Relaxed crystal structures

RuGe2 (C2/m), relaxed in r2SCAN:
{"group": "C2/m", "cell": {"a": 8.999, "b": 3.091, "c": 7.681, "beta": 119.05}, "sites": [["Ru", "4i", 0.1529, 0, 0.2001], ["Ge", "4i", 0.1462, 0, 0.5361], ["Ge", "4i", 0.3974, 0, 0.1064]]}

Rh5Pt2 (I4/mmm), relaxed in r2SCAN:
{"group": "I4/mmm", "cell": {"a": 2.709, "c": 27.035}, "sites": [["Rh", "2a", 0, 0, 0], ["Rh", "4e", 0, 0, 0.1386], ["Rh", "4e", 0, 0, 0.4299], ["Pt", "4e", 0, 0, 0.2885]]}

Rh5Pt2 (C2/m), relaxed in r2SCAN:
{"group": "C2/m", "cell": {"a": 8.594, "b": 3.836, "c": 6.074, "beta": 98.09}, "sites": [["Rh", "2a", 0, 0, 0], ["Rh", "4i", 0.2861, 0, 0.8578], ["Rh", "4i", 0.145, 0, 0.4304], ["Pt", "4i", 0.4287, 0, 0.2831]]}

Pd13Ge2 (P-1), relaxed in r2SCAN:
{"group": "P-1", "cell": {"a": 5.027, "b": 6.525, "c": 7.48, "alpha": 69.4, "beta": 78.65, "gamma": 80.85}, "sites": [["Pd", "1a", 0, 0, 0], ["Pd", "2i", 0.054, 0.4179, 0.7069], ["Pd", "2i", 0.2144, 0.1801, 0.2214], ["Pd", "2i", 0.252, 0.5949, 0.9465], ["Pd", "2i", 0.2759, 0.0005, 0.6457], ["Pd", "2i", 0.4432, 0.3889, 0.3932], ["Pd", "2i", 0.4797, 0.8021, 0.1409], ["Ge", "2i", 0.1614, 0.7846, 0.4466]]}

Pd13Ge2 (C2/m), relaxed in r2SCAN:
{"group": "C2/m", "cell": {"a": 14.071, "b": 4.168, "c": 8.138, "beta": 110.54}, "sites": [["Pd", "2a", 0, 0, 0], ["Pd", "4i", 0.2098, 0, 0.092], ["Pd", "4i", 0.4066, 0, 0.1122], ["Pd", "4i", 0.6126, 0, 0.2248], ["Ge", "4i", 0.8036, 0, 0.2484], ["Pd", "4i", -0.0082, 0, 0.3285], ["Pd", "4i", 0.194, 0, 0.4343], ["Pd", "4i", 0.3925, 0, 0.4374]]}

Pd (Fm-3m), no spin, relaxed in r2SCAN:
{"group": "Fm-3m", "cell": {"a": 3.908}, "sites": [["Pd", "4a", 0, 0, 0]]}

RuGe2 (Cmce), relaxed in r2SCAN:
{"group": "Cmce", "cell": {"a": 10.681, "b": 8.346, "c": 8.54}, "sites": [["Ru", "8d", 0.2163, 0, 0], ["Ru", "8f", 0.5, 0.3073, 0.1826], ["Ge", "16g", 0.127, 0.2759, 0.0517], ["Ge", "16g", 0.3734, 0.0462, 0.2285]]}

Mo (Im-3m), no spin, relaxed in r2SCAN:
{"group": "Im-3m", "cell": {"a": 3.151}, "sites": [["Mo", "2a", 0, 0, 0]]}

RuGe2 (C2/m), relaxed in PBEsol:
{"group": "C2/m", "cell": {"a": 8.989, "b": 3.068, "c": 7.616, "beta": 118.93}, "sites": [["Ru", "4i", 0.152, 0, 0.199], ["Ge", "4i", 0.1459, 0, 0.5364], ["Ge", "4i", 0.3977, 0, 0.1101]]}
